Relaxed structures: F-43m AlSb(110) on Ibam Ba2ZnSb2(010)

6 cells of AlSb(110) on 3 of Ba2ZnSb2(010), with [1-1-2] along [100]; the film is strained by −2.1% and −4.6% in the plane and +2.5% along its normal. The learned potential PET-MAD placed the film on the substrate, for up to three pairs of terminations. DFT then relaxed up to 6 Å on each side of the interface, with the rest of the substrate held and the rest of the film rigid, and the same atoms of each slab alone.

The interface (66 Al, 48 Ba, 114 Sb and 24 Zn atoms), relaxed in r2SCAN+rVV10:
252
Lattice="0 7.2047 0 -20.9052 0 0 0 0 64" pbc="T T F"
Ba -20.902 5.69 6.65
Ba -13.934 5.69 6.65
Ba -6.965 5.69 6.65
Ba -17.415 1.533 6.651
Ba -10.447 1.533 6.651
Ba -3.479 1.533 6.651
Sb -20.901 2.134 6.996
Sb -13.932 2.134 6.996
Sb -6.964 2.134 6.996
Sb -17.417 5.096 6.996
Sb -10.448 5.096 6.996
Sb -3.48 5.096 6.996
Zn -19.158 3.612 8.567
Zn -15.676 3.614 8.568
Zn -12.19 3.612 8.567
Zn -8.707 3.614 8.568
Zn -5.222 3.612 8.567
Zn -1.739 3.614 8.568
Sb -17.415 2.128 10.085
Sb -10.446 2.128 10.085
Sb -3.478 2.128 10.085
Sb -20.9 5.089 10.086
Sb -13.931 5.089 10.086
Sb -6.963 5.089 10.086
Ba -20.899 1.453 10.495
Ba -13.93 1.453 10.495
Ba -6.962 1.453 10.495
Ba -17.419 5.762 10.498
Ba -10.451 5.762 10.498
Ba -3.482 5.762 10.498
Ba -17.421 2.139 13.666
Ba -10.453 2.139 13.666
Ba -3.484 2.139 13.666
Ba -13.937 5.066 13.666
Ba -6.968 5.066 13.666
Ba 0 5.066 13.666
Sb -13.937 1.48 14.04
Sb -6.968 1.48 14.04
Sb 0 1.48 14.04
Sb -17.421 5.725 14.04
Sb -10.453 5.725 14.04
Sb -3.484 5.725 14.04
Zn -19.163 0 15.605
Zn -15.679 0 15.605
Zn -12.195 0 15.605
Zn -8.71 0 15.605
Zn -5.226 0 15.605
Zn -1.742 0 15.605
Sb -17.421 1.48 17.17
Sb -10.453 1.48 17.17
Sb -3.484 1.48 17.17
Sb -13.937 5.725 17.17
Sb -6.968 5.725 17.17
Sb 0 5.725 17.17
Ba -13.937 2.139 17.544
Ba -6.968 2.139 17.544
Ba 0 2.139 17.544
Ba -17.421 5.066 17.544
Ba -10.453 5.066 17.544
Ba -3.484 5.066 17.544
Ba -17.421 1.464 20.753
Ba -10.453 1.464 20.753
Ba -3.484 1.464 20.753
Ba -13.937 5.741 20.753
Ba -6.968 5.741 20.753
Ba 0 5.741 20.753
Sb -13.937 2.123 21.127
Sb -6.968 2.123 21.127
Sb 0 2.123 21.127
Sb -17.421 5.082 21.127
Sb -10.453 5.082 21.127
Sb -3.484 5.082 21.127
Zn -19.163 3.602 22.692
Zn -15.679 3.602 22.692
Zn -12.195 3.602 22.692
Zn -8.71 3.602 22.692
Zn -5.226 3.602 22.692
Zn -1.742 3.602 22.692
Sb -17.421 2.123 24.257
Sb -10.453 2.123 24.257
Sb -3.484 2.123 24.257
Sb -13.937 5.082 24.257
Sb -6.968 5.082 24.257
Sb 0 5.082 24.257
Ba -13.937 1.464 24.631
Ba -6.968 1.464 24.631
Ba 0 1.464 24.631
Ba -17.421 5.741 24.631
Ba -10.453 5.741 24.631
Ba -3.484 5.741 24.631
Ba -10.426 2.134 27.787
Ba -17.393 2.219 27.8
Ba -6.98 4.996 27.781
Ba -13.919 5.087 27.814
Ba -3.523 2.062 27.898
Ba -0.021 5.099 27.921
Sb -13.928 1.526 28.123
Sb -10.461 5.698 28.127
Sb -6.94 1.438 28.204
Sb -17.471 5.774 28.215
Sb -0.083 1.458 28.343
Sb -3.463 5.693 28.274
Zn -12.177 0.016 29.681
Zn -15.634 0.071 29.694
Zn -8.712 7.137 29.683
Zn -19.057 0.129 29.771
Zn -5.321 7.112 29.792
Zn -1.771 7.149 29.976
Sb -10.412 1.471 31.192
Sb -7.043 5.534 31.18
Sb -13.876 5.816 31.246
Sb -17.356 1.584 31.253
Sb -3.653 1.318 31.541
Ba -13.907 2.161 31.621
Ba -10.501 5.08 31.644
Sb -0.094 5.726 31.618
Ba -3.588 4.979 31.722
Ba -17.226 5.215 31.729
Ba -20.733 2.172 31.762
Ba -7.068 1.915 31.864
Sb -8.308 6.509 34.341
Al -3.946 1.383 34.422
Al -0.447 6.28 34.396
Sb -11.797 1.717 34.508
Sb -4.989 3.83 34.596
Sb -15.369 3.881 34.597
Sb -18.72 6.375 34.622
Sb -1.362 1.555 34.703
Al -7.421 4.252 35.321
Al -17.854 4.067 35.423
Al -10.672 6.747 35.434
Al -14.22 1.725 35.51
Sb -4.977 0.202 36.738
Sb -1.47 5.069 36.729
Al -7.637 0.156 36.86
Al -14.567 4.932 36.918
Al -4.12 4.915 36.891
Al -18.105 0.067 37.02
Al -11.168 2.617 36.95
Al -0.754 2.559 37.028
Sb -11.943 5.111 37.035
Sb -15.48 0.157 37.135
Sb -19.019 2.516 37.133
Sb -8.527 2.642 37.052
Al -4.198 1.292 39.112
Al -0.722 6.11 39.112
Sb -1.565 1.388 39.247
Sb -11.936 1.451 39.215
Sb -15.414 3.821 39.195
Sb -4.952 3.812 39.181
Sb -8.432 6.262 39.18
Al -14.553 1.358 39.289
Al -18.047 3.745 39.262
Al -7.58 3.786 39.265
Sb -18.984 6.18 39.254
Al -11.06 6.193 39.282
Al -18.073 0.15 41.455
Al -7.62 0.15 41.455
Sb -15.448 0.21 41.455
Sb -4.995 0.21 41.455
Sb -18.932 2.612 41.455
Al -11.104 2.551 41.455
Sb -8.479 2.612 41.455
Al -0.652 2.551 41.455
Al -14.588 4.953 41.455
Sb -11.964 5.014 41.455
Al -4.136 4.953 41.455
Sb -1.511 5.014 41.455
Al -14.588 1.351 43.689
Sb -11.964 1.411 43.69
Al -4.136 1.351 43.689
Sb -1.511 1.411 43.69
Al -18.073 3.752 43.689
Sb -15.448 3.813 43.69
Al -7.62 3.752 43.689
Sb -4.995 3.813 43.69
Sb -18.932 6.214 43.69
Al -11.104 6.154 43.689
Sb -8.479 6.214 43.69
Al -0.652 6.154 43.689
Al -18.073 0.15 45.924
Al -7.62 0.15 45.924
Sb -15.448 0.21 45.925
Sb -4.995 0.21 45.925
Sb -18.932 2.612 45.925
Al -11.104 2.551 45.924
Sb -8.479 2.612 45.925
Al -0.652 2.551 45.924
Al -14.588 4.953 45.924
Sb -11.964 5.014 45.925
Al -4.136 4.953 45.924
Sb -1.511 5.014 45.925
Al -14.588 1.351 48.159
Sb -11.964 1.411 48.159
Al -4.136 1.351 48.159
Sb -1.511 1.411 48.159
Al -18.073 3.752 48.159
Sb -15.448 3.813 48.159
Al -7.62 3.752 48.159
Sb -4.995 3.813 48.159
Sb -18.932 6.214 48.159
Al -11.104 6.154 48.159
Sb -8.479 6.214 48.159
Al -0.652 6.154 48.159
Al -18.073 0.15 50.394
Al -7.62 0.15 50.394
Sb -15.448 0.21 50.394
Sb -4.995 0.21 50.394
Sb -18.932 2.612 50.394
Al -11.104 2.551 50.394
Sb -8.479 2.612 50.394
Al -0.652 2.551 50.394
Al -14.588 4.953 50.394
Sb -11.964 5.014 50.394
Al -4.136 4.953 50.394
Sb -1.511 5.014 50.394
Al -14.569 1.371 52.587
Al -4.117 1.371 52.587
Al -18.053 3.773 52.587
Al -7.601 3.773 52.587
Al -11.085 6.175 52.587
Al -0.632 6.175 52.587
Sb -11.94 1.438 52.658
Sb -1.487 1.438 52.658
Sb -15.424 3.84 52.658
Sb -4.971 3.84 52.658
Sb -18.908 6.241 52.658
Sb -8.456 6.241 52.658
Sb -15.444 0.208 54.792
Sb -4.992 0.208 54.792
Sb -18.929 2.609 54.792
Sb -8.476 2.609 54.792
Sb -11.96 5.011 54.792
Sb -1.508 5.011 54.792
Al -18.083 0.128 54.975
Al -7.63 0.128 54.975
Al -11.115 2.53 54.975
Al -0.662 2.53 54.975
Al -14.599 4.932 54.975
Al -4.146 4.932 54.975
Al -14.307 1.797 56.53
Al -3.854 1.797 56.53
Al -17.791 4.199 56.53
Al -7.338 4.199 56.53
Al -10.822 6.6 56.53
Al -0.37 6.6 56.53
Sb -11.843 1.628 57.387
Sb -1.39 1.628 57.387
Sb -15.327 4.03 57.387
Sb -4.874 4.03 57.387
Sb -18.811 6.431 57.387
Sb -8.358 6.431 57.387

The strained slab of F-43m AlSb(110) alone (66 Al and 66 Sb atoms), relaxed in r2SCAN+rVV10:
132
Lattice="0 7.2047 0 -20.9052 0 0 0 0 36" pbc="T T F"
Sb -11.84 1.625 6.524
Sb -1.388 1.625 6.524
Sb -15.324 4.026 6.524
Sb -4.872 4.026 6.524
Sb -18.809 6.428 6.524
Sb -8.356 6.428 6.524
Al -14.316 1.772 7.356
Al -3.864 1.772 7.356
Al -17.801 4.173 7.356
Al -7.349 4.174 7.356
Al -10.833 6.575 7.356
Al -0.38 6.575 7.356
Al -18.094 0.124 8.946
Al -7.641 0.124 8.946
Al -11.126 2.526 8.946
Al -0.673 2.526 8.947
Al -14.61 4.928 8.947
Al -4.157 4.928 8.947
Sb -15.458 0.203 9.118
Sb -5.005 0.202 9.118
Sb -18.942 2.604 9.118
Sb -8.489 2.604 9.118
Sb -11.973 5.006 9.118
Sb -1.521 5.006 9.118
Al -14.576 1.364 11.333
Sb -11.944 1.436 11.259
Al -4.123 1.364 11.333
Sb -1.492 1.436 11.259
Al -18.06 3.766 11.333
Sb -15.429 3.837 11.259
Al -7.608 3.766 11.333
Sb -4.976 3.837 11.259
Sb -18.913 6.239 11.259
Al -11.092 6.167 11.333
Sb -8.46 6.239 11.259
Al -0.639 6.167 11.333
Al -18.076 0.146 13.531
Al -7.623 0.146 13.531
Sb -15.451 0.207 13.531
Sb -4.998 0.207 13.531
Al -11.108 2.548 13.531
Al -0.655 2.548 13.531
Sb -18.935 2.608 13.531
Sb -8.483 2.608 13.531
Al -14.592 4.949 13.531
Al -4.139 4.949 13.531
Sb -11.967 5.01 13.531
Sb -1.514 5.01 13.531
Al -14.592 1.347 15.765
Al -4.139 1.347 15.765
Sb -11.967 1.408 15.766
Sb -1.514 1.408 15.766
Al -18.076 3.748 15.765
Al -7.623 3.748 15.765
Sb -15.451 3.809 15.766
Sb -4.998 3.809 15.766
Sb -18.935 6.211 15.766
Al -11.108 6.15 15.765
Sb -8.483 6.211 15.766
Al -0.655 6.15 15.765
Al -18.076 0.146 18
Al -7.623 0.146 18
Sb -15.451 0.207 18.001
Sb -4.998 0.207 18.001
Al -11.108 2.548 18
Al -0.655 2.548 18
Sb -18.935 2.608 18.001
Sb -8.483 2.608 18.001
Al -14.592 4.949 18
Al -4.139 4.949 18
Sb -11.967 5.01 18.001
Sb -1.514 5.01 18.001
Al -14.592 1.347 20.235
Al -4.139 1.347 20.235
Sb -11.967 1.408 20.235
Sb -1.514 1.408 20.235
Al -18.076 3.748 20.235
Al -7.623 3.748 20.235
Sb -15.451 3.809 20.235
Sb -4.998 3.809 20.235
Sb -18.935 6.211 20.235
Al -11.108 6.15 20.235
Sb -8.483 6.211 20.235
Al -0.655 6.15 20.235
Al -18.076 0.146 22.47
Al -7.623 0.146 22.47
Sb -15.451 0.207 22.47
Sb -4.998 0.207 22.47
Al -11.108 2.548 22.47
Al -0.655 2.548 22.47
Sb -18.935 2.608 22.47
Sb -8.483 2.608 22.47
Al -14.592 4.949 22.47
Al -4.139 4.949 22.47
Sb -11.967 5.01 22.47
Sb -1.514 5.01 22.47
Al -14.572 1.368 24.663
Sb -11.943 1.435 24.734
Al -4.12 1.368 24.663
Sb -1.49 1.435 24.734
Al -18.056 3.769 24.663
Sb -15.427 3.836 24.734
Al -7.604 3.769 24.663
Sb -4.975 3.836 24.734
Sb -18.911 6.238 24.734
Al -11.088 6.171 24.663
Sb -8.459 6.238 24.734
Al -0.636 6.171 24.663
Sb -15.448 0.204 26.869
Sb -4.995 0.204 26.869
Sb -18.932 2.606 26.869
Sb -8.479 2.606 26.869
Sb -11.964 5.007 26.869
Sb -1.511 5.007 26.869
Al -18.086 0.125 27.051
Al -7.634 0.125 27.051
Al -11.118 2.527 27.051
Al -0.665 2.527 27.051
Al -14.602 4.928 27.051
Al -4.15 4.928 27.051
Al -14.31 1.794 28.606
Al -3.857 1.794 28.606
Al -17.794 4.195 28.606
Al -7.342 4.195 28.606
Al -10.826 6.597 28.606
Al -0.373 6.597 28.606
Sb -11.846 1.625 29.463
Sb -1.393 1.625 29.463
Sb -15.33 4.026 29.463
Sb -4.878 4.026 29.463
Sb -18.814 6.428 29.463
Sb -8.362 6.428 29.463
